Relaxed structures: amorphous SiO2/HfO2 with an oxide layer of 75% Cs and 25% Ac

Each slab has the added oxide between SiO2 below and HfO2 above. Learned potentials melted, quenched and relaxed it. DFT then relaxed only its middle, for up to 12 steps.

A slab (Ac2Cs6Hf24O102Si24), relaxed in r2SCAN:
158
Lattice="10.5 0 0 0 10.5 0 0 0 30" pbc="T T F"
O 3.696 0.195 5.022
O 1.957 2.213 5.059
O 0.95 10.071 5.109
O 6.264 9.827 5.222
O 7.103 7.134 5.395
O 8.821 9.131 5.405
Si 2.177 0.62 5.482
O 6.562 4.452 5.49
O 9.173 5.46 5.486
O 1.336 4.87 5.576
O 0.394 7.495 5.737
O 3.919 3.954 5.834
Si 7.304 8.705 5.85
Si 5.102 0.3 5.878
Si 2.313 3.588 5.926
Si 7.601 5.665 5.932
Si 10.387 9.056 5.893
O 5.554 1.892 5.998
Si 0.138 5.901 6.087
Si 5.445 3.518 6.292
O 2.238 0.575 7.09
O 10.259 9.547 7.435
O 4.855 10.169 7.362
O 2.057 3.175 7.473
O 6.982 8.707 7.463
O 7.612 5.646 7.555
O 0.058 5.784 7.701
O 5.776 3.847 7.882
Si 1.889 1.726 8.158
Si 5.565 8.991 8.228
O 4.657 7.613 8.268
O 0.335 1.472 8.554
Si 6.919 4.729 8.686
O 2.447 6.142 8.844
Si 10.296 10.442 8.764
Si 0.86 5.842 9.097
O 8.137 3.854 9.354
O 2.699 1.498 9.546
Si 3.596 7.143 9.47
O 8.875 10.403 9.578
O 0.334 4.459 9.832
O 6.291 5.603 9.796
O 5.811 9.406 9.752
O 0.882 10.064 9.944
O 0.405 7.053 10.056
O 3.061 8.493 10.197
Si 9.303 4.262 10.438
Si 1.765 0.734 10.693
O 4.202 6.354 10.749
O 8.95 5.719 11.1
Cs 5.743 2.17 11.191
Si 8.752 9.976 11.177
Si 5.73 5.989 11.269
O 9.166 8.437 11.322
Si 6.068 8.947 11.303
Si 9.925 7.025 11.359
O 1.008 1.919 11.465
O 9.239 3.098 11.541
O 6.494 7.422 11.544
O 7.211 10.013 11.717
O 2.676 0.017 11.785
Si 3.177 8.971 11.773
O 9.483 0.518 12.133
O 4.743 9.2 12.168
O 5.809 4.866 12.338
Si 10.144 1.989 12.387
Cs 2.611 4.392 12.457
O 0.158 6.798 12.758
O 2.411 8.046 12.787
O 10.293 2.395 13.879
Si 1.211 7.558 13.874
Cs 8.512 4.912 14.192
O 1.859 6.257 14.584
O 0.561 8.682 14.723
O 2.438 3.743 15.085
Si 2.283 5.191 15.801
Ac 0.925 2.347 16.295
O 3.615 5.722 16.485
O 0.931 5.007 16.737
Cs 8.552 8.835 16.683
O 8.381 5.807 16.83
Cs 5.001 0.553 17.024
Ac 5.837 5.565 17.505
O 2.57 1.983 17.842
O 9.881 3.058 17.912
O 5.948 8.054 17.942
Hf 9.711 5.083 18.02
O 5.829 3.244 18.143
Cs 2.485 7.933 18.12
O 8.398 4.388 19.45
O 0.05 6.321 19.445
O 4.798 6.213 19.567
O 8.13 9.43 19.589
O 4.427 1.143 19.716
O 0.605 1.265 19.739
Hf 2.504 2.225 19.767
O 7.761 1.708 19.891
O 7.746 6.844 19.894
Hf 5.925 7.957 19.91
Hf 5.867 2.629 19.976
O 0.722 8.99 20.046
Hf 9.569 2.707 20.06
O 1.121 3.774 20.096
Hf 9.451 8.06 20.287
O 4.074 8.868 20.252
O 3.874 3.572 20.466
O 6.232 4.143 21.237
Hf 0.684 5.351 21.248
Hf 7.805 0.111 21.261
Hf 4.41 5.327 21.298
Hf 7.85 5.34 21.261
Hf 4.46 10.424 21.338
Hf 0.607 10.493 21.312
O 6.234 9.365 21.416
O 2.518 0.943 21.602
O 9.539 4.085 21.603
O 2.526 6.137 21.685
O 6.027 1.336 21.802
O 9.558 1.372 21.76
O 6.02 6.606 21.82
O 9.58 6.644 21.816
O 9.412 9.353 21.817
O 0.791 0.118 23.447
O 4.288 0.118 23.446
O 7.793 0.119 23.446
O 0.793 5.368 23.445
O 4.296 5.369 23.446
O 7.798 5.369 23.443
O 0.796 2.646 23.644
O 4.297 2.646 23.646
O 7.799 2.647 23.643
O 0.796 7.896 23.64
O 4.296 7.897 23.64
O 7.794 7.896 23.638
Hf 2.545 1.534 23.932
Hf 6.048 1.536 23.931
Hf 9.546 1.534 23.932
Hf 2.546 6.785 23.928
Hf 6.045 6.785 23.926
Hf 9.545 6.784 23.925
Hf 0.796 4.12 25.032
Hf 4.297 4.12 25.033
Hf 7.799 4.124 25.03
Hf 0.794 9.371 25.031
Hf 4.294 9.372 25.031
Hf 7.794 9.369 25.03
O 2.543 0.166 25.405
O 6.042 0.167 25.402
O 9.544 0.167 25.407
O 2.547 5.416 25.401
O 6.048 5.417 25.4
O 9.546 5.42 25.403
O 9.543 8.226 25.45
O 2.545 2.974 25.46
O 6.049 2.977 25.457
O 9.547 2.977 25.457
O 2.545 8.225 25.453
O 6.045 8.225 25.454

A slab (Ac2Cs6Hf24O102Si24), relaxed in r2SCAN:
158
Lattice="10.5 0 0 0 10.5 0 0 0 30" pbc="T T F"
O 8.274 3.358 5.016
O 6.327 1.685 5.097
O 5.627 4.313 5.331
O 10.084 5.055 5.425
O 4.597 10.316 5.457
O 1.891 0.118 5.556
Si 6.782 3.162 5.588
O 0.167 2.249 5.73
Si 9.652 3.538 5.872
O 1.067 7.062 5.878
O 9.02 7.674 5.897
O 9.786 10.264 5.857
Si 5.993 0.391 6.025
O 7.184 9.766 5.959
O 3.271 8.268 6.097
O 3.303 5.57 6.172
Si 10.114 6.482 6.235
Si 3.222 9.884 6.177
Si 0.534 0.724 6.259
Si 8.67 9.215 6.388
Si 4.653 4.762 6.597
Si 2.508 6.942 6.589
O 6.888 3.154 7.216
O 4.352 3.371 7.433
O 5.704 0.952 7.549
O 9.363 3.619 7.455
O 5.41 5.811 7.563
O 3.261 10.345 7.729
O 9.987 6.098 7.827
O 0.81 0.624 7.889
Si 5.638 2.513 8.022
O 8.748 9.251 8.009
O 2.224 7.022 8.182
Si 9.175 4.836 8.494
O 6.569 7.898 8.507
Si 2.168 0.381 8.779
O 7.698 5.417 8.758
Si 6.348 6.304 8.763
O 2.627 4.566 9.264
Si 7.754 8.752 9.252
O 2.342 1.926 9.387
Si 2.301 6.155 9.521
O 5.872 2.79 9.561
O 9.689 4.299 9.912
O 7.092 10.026 10.039
O 2.114 9.906 10.062
O 5.676 6.007 10.176
O 0.84 6.249 10.178
Cs 9.528 1.323 10.259
Si 2.477 3.283 10.27
O 8.517 7.79 10.352
O 3.298 6.783 10.569
O 4.588 9.962 10.913
Si 0.18 5.05 10.995
Si 5.411 2.84 11.106
O 3.811 3.09 11.175
O 1.209 3.756 11.258
Si 6.085 10.35 11.336
Si 3.028 9.945 11.503
O 6.016 1.467 11.707
Si 5.858 5.725 11.745
O 6.028 4.097 11.924
Si 8.632 7.091 11.857
O 9.682 5.824 12.012
O 7.227 6.389 12.248
Si 3.149 6.907 12.205
O 2.969 8.534 12.346
O 2.574 0.648 12.395
O 4.682 6.364 12.638
O 6.68 9.57 12.607
O 9.031 0.353 12.784
O 2.035 6.104 12.953
O 8.916 8.203 12.971
Si 8.173 9.686 13.395
Cs 0.395 2.051 13.888
Cs 4.119 2.305 14.295
Cs 1.014 8.59 14.62
O 7.946 9.628 14.974
Cs 6.569 6.965 15.275
O 5.263 0.69 16.154
O 2.235 0.565 16.265
Cs 1.876 5.002 16.541
O 9.787 1.65 16.572
O 4.081 8.457 16.701
Ac 7.449 0.318 17.071
Hf 3.908 10.313 17.215
O 4.927 5.426 17.493
Hf 0.721 0.555 17.568
O 0.026 9.144 17.648
O 7.442 2.796 17.854
Hf 9.38 2.941 18.178
Hf 4.561 7.157 18.209
O 9.907 4.871 18.335
O 6.532 7.8 18.291
O 1.121 2.412 18.46
O 5.402 10.408 18.699
O 2.228 10.096 18.761
O 9.407 0.857 19.021
O 2.612 7.382 18.996
O 2.646 4.646 19.123
Hf 0.681 8.189 19.338
Ac 5.776 4.024 19.438
O 9.198 7.394 19.659
Hf 7.24 7.402 20.036
O 4.901 6.527 20.13
Hf 2.13 2.992 20.18
O 9.145 3.248 20.217
O 3.683 1.584 20.264
Hf 9.723 5.323 20.278
O 7.595 5.437 20.4
O 0.869 6.532 20.538
Hf 5.781 0.153 20.631
Hf 2.844 5.913 20.608
Hf 2.424 0.034 20.706
O 7.195 1.532 20.773
Hf 9.277 1.397 20.893
O 0.893 1.459 20.955
O 7.205 9.2 20.992
O 0.77 9.272 20.999
O 3.864 4.119 21.166
O 0.806 4.156 21.17
O 4.111 9.485 21.166
O 2.359 0.141 22.769
O 5.86 0.145 22.771
O 9.351 0.145 22.77
O 2.36 5.392 22.774
O 5.861 5.396 22.775
O 9.352 5.397 22.776
O 2.363 2.866 22.965
O 5.864 2.868 22.97
O 9.362 2.869 22.968
O 2.362 8.115 22.967
O 5.862 8.117 22.971
O 9.361 8.118 22.968
Hf 0.613 3.981 23.256
Hf 4.113 3.981 23.256
Hf 7.612 3.986 23.259
Hf 0.613 9.229 23.252
Hf 4.114 9.23 23.253
Hf 7.612 9.235 23.256
Hf 2.362 1.394 24.352
Hf 5.863 1.395 24.356
Hf 9.361 1.396 24.354
Hf 2.362 6.644 24.356
Hf 5.863 6.645 24.36
Hf 9.361 6.647 24.359
O 0.61 0.1 24.722
O 4.111 0.099 24.724
O 7.61 0.101 24.732
O 0.611 5.351 24.727
O 4.112 5.35 24.73
O 7.61 5.352 24.738
O 0.614 2.541 24.781
O 4.112 2.54 24.782
O 7.613 2.543 24.782
O 0.613 7.792 24.782
O 4.112 7.792 24.784
O 7.613 7.794 24.785

A slab (Ac2Cs6Hf24O102Si24), relaxed in r2SCAN:
158
Lattice="10.5 0 0 0 10.5 0 0 0 31" pbc="T T F"
O 10.432 10.447 5.363
O 2.629 0.649 5.464
O 0.204 5.222 5.461
O 7.85 9.579 5.486
O 0.784 2.546 5.641
O 2.8 4.302 5.58
O 5.471 4.987 5.692
O 8.093 5.905 5.652
O 6.049 7.687 5.845
O 9.876 7.841 5.814
Si 1.084 0.961 5.944
O 5.212 10.276 5.86
Si 1.238 4.073 6.042
Si 9.383 9.387 6.056
O 4.524 2.376 6.176
Si 6.55 6.152 6.159
Si 9.622 6.257 6.161
Si 6.425 9.243 6.244
Si 4.026 0.804 6.332
Si 4.257 4.004 6.276
O 1.032 0.646 7.532
O 1.184 4.244 7.654
O 9.28 9.691 7.661
O 4.113 4.438 7.833
O 6.723 6.075 7.753
O 9.85 6.064 7.78
O 6.734 9.429 7.846
O 3.598 0.367 7.866
Si 8.024 10.09 8.61
Si 2.177 0.593 8.654
O 7.815 1.216 8.7
Si 0.467 5.274 8.674
O 5.628 2.714 8.979
O 7.851 3.975 9.135
Si 7.045 5.421 9.185
Si 4.642 3.997 9.274
O 1.162 6.736 9.318
O 1.854 9.624 9.375
Si 7.194 2.493 9.492
O 1.974 1.851 9.63
O 5.628 5.1 9.932
O 8.096 9.223 9.938
O 0.593 4.262 9.977
O 7.824 6.514 10.061
Si 1.567 8.175 10.138
O 3.36 3.898 10.234
Si 1.862 3.271 10.415
Si 7.386 7.962 10.697
O 5.799 8.176 10.663
O 2.993 7.823 10.859
O 7.504 2.181 11.056
O 0.274 8.53 11.151
Si 4.454 8.059 11.662
O 1.652 3.115 11.983
O 8.838 10.465 12.045
O 8.262 7.958 12.075
Si 9.566 8.983 12.202
Si 7.727 1.143 12.337
O 4.274 9.562 12.275
O 6.198 0.779 12.729
O 4.748 6.916 12.692
O 3.464 1.451 12.896
Cs 9.592 5.042 12.989
Si 4.646 0.303 13.247
Si 2.061 2.205 13.31
Cs 4.984 4.287 13.408
O 0.686 1.333 13.492
O 8.501 1.989 13.499
O 10.133 8.726 13.673
Cs 2.277 7.138 14.054
Si 9.851 1.583 14.424
O 2.272 3.228 14.52
O 4.709 0.053 14.791
O 9.518 0.205 15.213
Si 10.483 9.342 15.21
O 1.522 9.656 15.308
O 10.032 2.857 15.354
O 0.387 5.578 15.598
Cs 6.748 8.273 15.637
O 9.896 8.246 16.247
Hf 1.173 3.779 16.25
O 3.719 7.474 16.478
Cs 6.998 2.46 16.748
Ac 3.457 9.95 16.922
O 2.984 4.393 17.154
Hf 10.162 6.448 17.189
O 8.217 5.94 17.324
O 1.458 2.166 17.454
O 5.823 10.177 17.638
O 0.243 4.547 17.99
Hf 3.473 6.345 18
O 1.542 9.585 18.317
O 1.354 6.746 18.453
O 8.413 0.849 18.616
O 5.402 6.409 18.761
Hf 2.624 3.04 18.875
O 3.375 1.223 19.063
Hf 7.397 6.003 19.134
Ac 0.179 0.751 19.165
O 3.575 8.005 19.325
Hf 6.807 10.418 19.26
O 7.277 8.19 19.437
O 3.056 4.912 19.632
O 6.497 4.363 19.818
Hf 0.709 5.208 19.939
O 9.389 6.128 19.859
Hf 1.69 8.43 19.922
O 10.155 8.867 19.927
O 5.91 1.581 20.017
O 1.031 3.152 20.129
Hf 5.275 7.79 20.474
O 5.159 9.754 20.597
Hf 4.229 1 20.872
Hf 4.771 4.558 20.883
Cs 8.444 2.699 20.983
Hf 8.744 8.194 21.026
O 3.594 2.91 21.136
O 1.465 6.664 21.064
O 2.025 10.048 21.093
O 7.254 6.634 21.291
O 7.86 9.952 21.262
O 4.404 6.365 21.466
O 0.368 4.658 22.641
O 5.596 8.278 22.58
O 5.624 4.492 22.74
O 0.103 8.19 22.657
O 0.359 1.177 22.771
O 2.817 8.205 22.793
O 2.834 1.087 22.938
O 5.629 1.239 22.85
O 2.895 4.743 22.852
Hf 1.994 2.951 23.08
O 8.089 4.444 23.142
Hf 1.788 6.405 23.099
Hf 6.821 9.9 23.086
Hf 1.706 9.901 23.163
Hf 7.03 6.27 23.269
O 8.065 8.296 23.313
O 8.14 0.811 23.738
Hf 6.942 2.749 24.228
Hf 4.304 8.178 24.207
Hf 9.668 4.629 24.326
Hf 4.424 4.879 24.361
Hf 9.726 7.971 24.364
Hf 4.356 0.992 24.46
Hf 9.901 1.292 24.459
O 3.58 2.956 24.53
O 0.665 2.955 24.606
O 5.653 6.708 24.643
O 0.474 6.381 24.668
O 3.161 6.496 24.697
O 5.599 9.715 24.656
O 8.534 6.321 24.787
O 3.05 9.838 24.769
O 0.073 9.866 24.812
O 6.112 4.234 25.148
O 8.752 2.901 25.168
O 5.882 1.682 25.468

A slab (Ac2Cs6Hf24O102Si24), relaxed in r2SCAN:
158
Lattice="10.5 0 0 0 10.5 0 0 0 30" pbc="T T F"
O 8.019 7.15 5.049
O 6.321 9.27 5.155
O 5.318 6.712 5.301
O 4.869 4.063 5.442
O 8.17 0.663 5.504
Si 6.573 7.713 5.627
O 5.598 1.404 5.676
O 0.346 6.641 5.696
Si 6.651 0.181 5.941
O 3.066 2.214 5.854
O 2.818 5.676 5.948
Si 4.449 5.534 6.042
O 0.367 1.914 6.093
Si 9.285 6.987 6.088
Si 4.62 2.615 6.174
O 8.524 3.012 6.274
Si 9.27 1.555 6.37
O 1.88 10.378 6.42
Si 1.857 1.486 6.651
Si 1.638 6.504 6.698
O 9.398 8.479 6.74
O 8.886 5.684 6.97
O 2.342 7.92 7.018
O 6.735 7.722 7.247
Si 8.494 4.187 7.386
O 6.513 10.289 7.539
O 4.791 5.529 7.637
O 9.37 0.597 7.693
Si 1.972 9.331 7.653
O 4.869 2.918 7.776
Si 9.541 9.507 7.996
O 7.057 4.287 8.087
O 2.27 1.735 8.239
O 1.124 5.967 8.165
O 9.59 3.572 8.414
Si 5.484 4.293 8.431
Si 6.81 8.898 8.357
O 0.569 9.319 8.489
O 3.149 9.835 8.645
O 8.344 9.063 8.994
Si 2.81 0.713 9.397
O 5.836 8.589 9.571
Si 1.117 6.223 9.815
O 4.156 1.294 10.027
Si 9.594 3.973 10.038
O 5.466 4.377 10.023
O 10.164 5.526 10.228
O 2.307 5.32 10.426
O 1.802 0.061 10.51
O 1.291 7.738 10.525
O 8.058 3.852 10.648
O 0.022 2.98 10.913
O 3.7 8.678 11.084
Si 6.507 3.844 11.165
Si 5.351 8.691 11.161
Si 2.152 9.058 11.181
Si 4.373 1.909 11.499
O 3.512 3.27 11.539
O 5.96 2.358 11.616
Cs 8.616 0.456 11.668
Si 2.763 4.647 11.833
O 5.717 7.225 11.814
O 6.036 9.874 11.921
O 6.339 4.816 12.425
O 3.708 0.953 12.6
Si 0.376 3.018 12.577
O 3.748 5.627 12.639
O 1.446 4.294 12.721
O 1.787 9.491 12.724
O 1.154 1.618 12.892
Si 5.315 6.058 12.855
Si 2.274 0.501 13.344
Cs 8.957 6.104 13.269
O 9.587 3.285 13.422
O 5.631 6.296 14.374
Cs 5.594 0.531 14.793
O 2.619 0.412 14.868
O 4.77 8.732 15.804
Cs 2.584 3.598 15.988
Cs 7.737 3.633 16.084
Cs 8.306 8.748 16.091
Hf 5.262 6.963 16.326
O 0.231 9.805 16.317
Ac 2.262 8.794 16.363
O 3.483 6.238 16.737
O 7.092 6.242 16.801
Ac 0.057 0.83 18.19
O 2.204 2.189 18.434
O 8.433 2.201 18.403
O 5.289 7.407 18.418
O 1.668 7.411 18.505
O 2.283 9.993 18.47
O 5.337 2.144 18.558
O 5.296 4.908 18.634
O 8.911 4.866 18.633
O 8.959 7.367 18.603
O 8.444 10.031 18.574
O 1.753 4.881 18.655
O 5.339 10.146 18.69
Hf 3.516 6.106 18.883
Hf 7.16 6.148 18.854
Hf 6.996 0.922 19.129
Hf 3.686 0.953 19.107
Hf 0.07 6.162 19.139
O 0.07 2.43 20.117
Hf 1.831 3.434 20.123
Hf 8.815 3.443 20.114
Hf 5.316 8.71 20.125
Hf 1.809 8.774 20.143
Hf 8.835 8.771 20.136
Hf 5.335 3.552 20.159
O 3.555 7.59 20.278
O 7.056 7.613 20.272
O 0.107 10.056 20.416
O 3.622 2.341 20.545
O 7.047 2.338 20.548
O 7.084 4.865 20.542
O 0.105 7.566 20.54
O 3.563 4.864 20.561
O 0.072 4.861 20.664
O 3.571 10.106 20.655
O 7.053 10.098 20.68
O 1.825 3.708 22.279
O 5.321 3.709 22.282
O 8.83 3.712 22.282
O 1.821 8.959 22.274
O 5.331 8.96 22.275
O 8.825 8.961 22.274
O 1.829 0.987 22.462
O 5.324 0.988 22.468
O 8.827 0.987 22.468
O 1.826 6.233 22.472
O 5.326 6.236 22.47
O 8.824 6.236 22.47
Hf 0.075 5.117 22.764
Hf 3.575 5.116 22.765
Hf 7.074 5.12 22.762
Hf 0.077 10.368 22.755
Hf 3.575 10.37 22.753
Hf 7.075 10.37 22.756
Hf 1.828 2.452 23.86
Hf 5.325 2.453 23.863
Hf 8.829 2.453 23.861
Hf 1.825 7.703 23.859
Hf 5.326 7.704 23.858
Hf 8.825 7.707 23.859
O 0.08 3.745 24.239
O 3.571 3.743 24.238
O 7.076 3.746 24.233
O 0.075 8.997 24.23
O 3.573 8.994 24.221
O 7.077 8.999 24.23
O 0.079 1.303 24.281
O 3.575 1.3 24.288
O 7.075 1.306 24.284
O 0.074 6.555 24.287
O 3.578 6.553 24.29
O 7.074 6.556 24.288

A slab (Ac2Cs6Hf24O102Si24), relaxed in r2SCAN:
158
Lattice="10.5 0 0 0 10.5 0 0 0 31" pbc="T T F"
O 5.676 0.878 5.426
O 5.989 3.707 5.558
O 4.788 8.552 5.642
O 7.83 5.786 5.834
O 5.156 6.067 6.189
Si 5.198 10.013 6.245
Si 5.959 2.256 6.308
Si 6.423 5.077 6.334
O -0.001 6.681 6.281
O 2.629 6.923 6.32
Si 4.192 7.309 6.548
O 2.158 2.069 6.702
O 1.403 4.589 6.698
Si 8.938 6.659 6.688
O 8.448 8.192 6.681
O 8.978 0.225 6.916
O 7.445 2.252 6.931
O 3.774 10.405 6.914
Si 1.363 6.176 7.021
O 10.113 2.678 7.224
O 6.44 9.789 7.266
O 4.737 2.256 7.408
Si 1.163 3.161 7.384
Si 3.377 1.341 7.498
Si 8.837 1.728 7.529
Si 8.029 9.513 7.474
O 6.666 4.734 7.928
O 4.245 7.67 8.146
O 8.926 6.031 8.199
Cs 0.814 9.514 8.541
O 1.363 6.406 8.649
O 6.693 7.176 8.769
O 1.645 3.34 8.94
Si 7.486 5.762 8.882
O 2.813 1.052 8.995
O 8.643 1.626 9.136
O 8.263 9.516 9.084
Si 5.213 7.354 9.386
Si 2.207 2.247 9.961
Si 8.06 0.392 10.05
O 5.283 5.846 10.236
O 7.78 5.174 10.321
Si 1.491 6.463 10.265
O 6.62 0.928 10.613
O 2.004 7.989 10.617
O 4.91 8.378 10.592
O 2.577 5.403 10.812
O 0.927 1.903 10.872
O 3.431 2.658 10.874
O 0.159 6.325 11.166
O 8.974 0.046 11.306
Si 6.448 5.136 11.287
O 6.247 3.491 11.433
Si 6.379 1.956 11.904
O 1.151 10.155 11.86
Si 1.922 8.774 12.066
Si 4.653 8.178 12.236
Si 1.007 1.177 12.33
Si 3.007 5.416 12.406
Si 3.643 2.544 12.476
O 6.697 5.915 12.619
O 3.938 6.715 12.612
O 3.39 9.181 12.562
O 4.978 1.673 12.711
Si 0.336 6.465 12.822
Si 8.768 0.426 12.883
O 7.63 1.635 12.89
O 3.748 4.08 12.96
O 2.318 1.787 13.111
O 1.079 7.907 13.111
O 5.856 8.599 13.127
O 10.173 1.298 13.217
O 1.582 5.446 13.199
O 9.502 6.323 13.597
O 8.541 9.702 13.829
Ac 7.571 7.388 14.472
Cs 9.02 3.817 15.05
Cs 3.786 6.987 16.073
O 6.196 2.326 16.298
O 6.462 5.478 16.269
Cs 0.316 0.441 16.431
O 1.126 5.632 16.539
Cs 4.045 0.527 16.696
O 9.026 7.123 16.788
O 3.752 3.925 16.93
Cs 7.471 10.387 16.872
Hf 5.792 3.829 17.293
O 0.4 3.138 17.512
O 6.229 7.942 17.536
Hf 2.078 4.237 17.836
Hf 0.301 6.866 17.756
O 1.306 8.65 17.806
Hf 7.405 6.463 17.862
O 7.754 4.044 18.072
O 9.04 1.321 18.766
Hf 9.442 3.337 18.817
O 2.111 6.035 18.791
O 2.082 0.618 19.048
O 9.762 5.481 18.984
O 5.846 5.697 19.113
O 5.647 10.435 19.14
O 5.337 2.942 19.361
O 7.982 7.518 19.642
O 2.456 3.463 19.689
Hf 1.597 9.269 19.685
O 0.252 7.828 20.094
Ac 5.773 8.304 20.192
O 3.108 8.108 20.328
Hf 5.805 1.279 20.484
O 10.486 2.68 20.517
Hf 2.02 1.811 20.618
Hf 5.981 4.434 20.556
Hf 9.09 1.182 20.747
O 7.525 2.629 20.69
Hf 2.389 6.208 20.715
Hf 9.345 6.5 20.718
O 0.517 0.113 21.124
O 7.425 0.006 21.221
O 3.932 0.778 21.186
O 4.139 5.305 21.213
O 7.63 5.377 21.251
O 0.597 5.492 21.303
O 2.272 1.49 22.862
O 5.772 1.494 22.863
O 9.264 1.495 22.863
O 2.273 6.74 22.861
O 5.771 6.743 22.861
O 9.264 6.744 22.862
O 2.277 4.215 23.053
O 5.777 4.217 23.059
O 9.276 4.219 23.059
O 2.277 9.465 23.055
O 5.777 9.468 23.059
O 9.275 9.469 23.059
Hf 0.527 0.081 23.346
Hf 4.028 0.082 23.347
Hf 0.526 5.331 23.346
Hf 4.026 5.332 23.346
Hf 7.525 5.334 23.348
Hf 7.525 0.085 23.35
Hf 2.277 2.745 24.446
Hf 5.776 2.747 24.449
Hf 9.275 2.748 24.448
Hf 2.277 7.994 24.444
Hf 5.777 7.995 24.448
Hf 9.275 7.998 24.447
O 0.523 1.452 24.816
O 4.027 1.452 24.818
O 7.522 1.455 24.823
O 0.523 6.702 24.814
O 4.026 6.701 24.817
O 7.521 6.704 24.82
O 0.529 3.893 24.872
O 4.024 3.893 24.873
O 7.527 3.897 24.874
O 0.529 9.143 24.872
O 4.026 9.143 24.873
O 7.528 9.146 24.875

A slab (Ac2Cs6Hf24O102Si24), relaxed in r2SCAN:
158
Lattice="10.5 0 0 0 10.5 0 0 0 30" pbc="T T F"
O 8.543 4.627 5.142
O 1.223 1.496 5.173
O 0.797 4.043 5.166
O 10.306 6.548 5.164
O 5.775 4.204 5.403
O 3.434 2.932 5.457
O 0.224 9.252 5.502
Si 10.056 5 5.646
Si 1.808 2.898 5.782
Si 1.114 0.074 5.954
Si 7.151 4.893 5.966
O 6.842 6.506 5.998
O 2.092 7.518 5.994
Si 0.482 7.724 6.046
O 2.669 10.062 6.008
O 4.549 8.046 6.304
Si 4.738 3.371 6.36
Si 3.081 8.616 6.642
Si 5.918 7.465 6.935
O 5.706 2.26 7.13
O 0.391 0.531 7.323
O 10.038 4.964 7.278
O 1.788 3.089 7.42
O 7.397 4.171 7.413
O 6.677 8.809 7.417
O 8.363 1.619 7.508
O 4.088 4.281 7.556
O 0.072 7.45 7.622
Si 7.131 2.637 7.897
Si 9.507 0.617 8.13
O 5.611 6.534 8.227
O 2.691 8.867 8.207
O 8.942 9.605 8.235
Si 2.647 4.184 8.292
O 1.87 5.605 8.281
Si 0.286 5.98 8.302
Si 7.537 9.067 8.763
O 7.405 2.745 9.477
O 7.559 7.592 9.521
O 9.818 1.101 9.627
O 6.844 10.297 9.602
Si 6.256 6.547 9.721
O 2.699 3.644 9.818
O 10.196 5.881 9.786
Si 2.968 9.255 9.772
O 4.346 10.104 9.985
O 5.189 2.138 10.153
O 6.288 4.96 10.15
Si 5.586 0.535 10.388
Si 6.295 3.365 10.461
O 1.805 10.134 10.454
O 3.014 7.886 10.62
O 9.762 3.475 10.802
O 5.507 7.308 10.93
Si 9.852 1.892 11.018
Si 10.173 5.005 11.198
Si 2.684 4.309 11.306
O 3.767 5.492 11.26
Cs 9.579 8.418 11.478
Si 4.012 7.061 11.602
O 1.237 4.888 11.698
O 0.685 1.476 11.807
O 6.133 0.566 11.944
Si 1.653 0.158 12.024
O 8.622 1.38 11.974
O 6.686 3.175 12.023
O 9.275 5.691 12.279
O 3.256 3.354 12.469
O 3.074 0.771 12.595
Si 7.151 1.698 12.595
O 1.09 9.569 13.009
O 3.976 7.35 13.146
Si 3.017 2.128 13.532
Cs 5.44 4.98 14.108
O 7.182 1.699 14.174
O 1.624 2.258 14.326
Cs 5.278 9.519 14.28
Cs 9.656 4.064 14.613
O 4.187 2.155 14.66
Cs 9.676 0.16 14.836
Cs 1.947 8.003 15.335
Ac 6.127 1.861 16.407
Ac 2.326 2.216 16.606
O 7.485 10.212 16.837
O 4.286 0.118 16.907
O 0.999 4.337 16.898
O 0.971 0.143 17.008
O 7.617 3.805 17.206
O 4.383 3.604 17.412
O 2.622 6.184 18.645
O 9.508 6.176 18.597
O 9.676 8.881 18.64
Hf 0.798 5.035 18.653
O 2.449 8.919 18.714
Hf 7.966 10.055 18.66
O 9.444 0.956 18.772
Hf 7.984 4.729 18.827
Hf 4.121 10.133 18.757
Hf 0.771 10.165 18.847
O 6.058 0.654 18.863
O 2.613 1.004 18.874
O 6.04 5.674 18.883
Hf 4.13 4.746 18.957
O 2.209 3.736 19.405
O 9.882 3.756 19.413
O 4.623 8.419 19.843
O 7.534 8.415 19.87
O 7.521 3.195 20.087
Hf 2.516 7.489 20.232
Hf 9.573 7.474 20.206
O 4.548 3.23 20.265
Hf 6.061 1.882 20.422
Hf 9.386 2.104 20.357
Hf 2.709 2.155 20.442
Hf 6.068 7.103 20.355
O 0.784 8.63 20.549
O 0.781 1.158 20.719
O 0.81 6.12 20.679
O 4.267 0.719 20.823
O 7.818 0.736 20.846
O 4.216 6.046 20.828
O 7.895 6.042 20.818
O 2.545 1.974 22.46
O 6.05 1.975 22.461
O 9.538 1.978 22.466
O 2.554 7.229 22.466
O 6.049 7.228 22.47
O 9.548 7.23 22.474
O 2.549 4.701 22.651
O 6.048 4.7 22.66
O 9.545 4.704 22.664
O 2.544 9.949 22.66
O 6.048 9.947 22.662
O 9.543 9.95 22.666
Hf 0.794 0.567 22.949
Hf 4.297 0.563 22.943
Hf 7.794 0.567 22.95
Hf 4.298 5.819 22.948
Hf 0.799 5.82 22.95
Hf 7.796 5.819 22.956
Hf 2.546 3.232 24.042
Hf 6.045 3.227 24.047
Hf 9.544 3.231 24.05
Hf 2.547 8.48 24.053
Hf 6.046 8.48 24.056
Hf 9.545 8.483 24.06
O 0.794 1.939 24.417
O 4.297 1.935 24.412
O 7.792 1.937 24.423
O 0.804 7.188 24.425
O 4.297 7.185 24.426
O 7.795 7.187 24.432
O 0.799 4.38 24.472
O 4.293 4.377 24.473
O 7.794 4.379 24.48
O 0.795 9.631 24.48
O 4.296 9.629 24.476
O 7.794 9.631 24.484
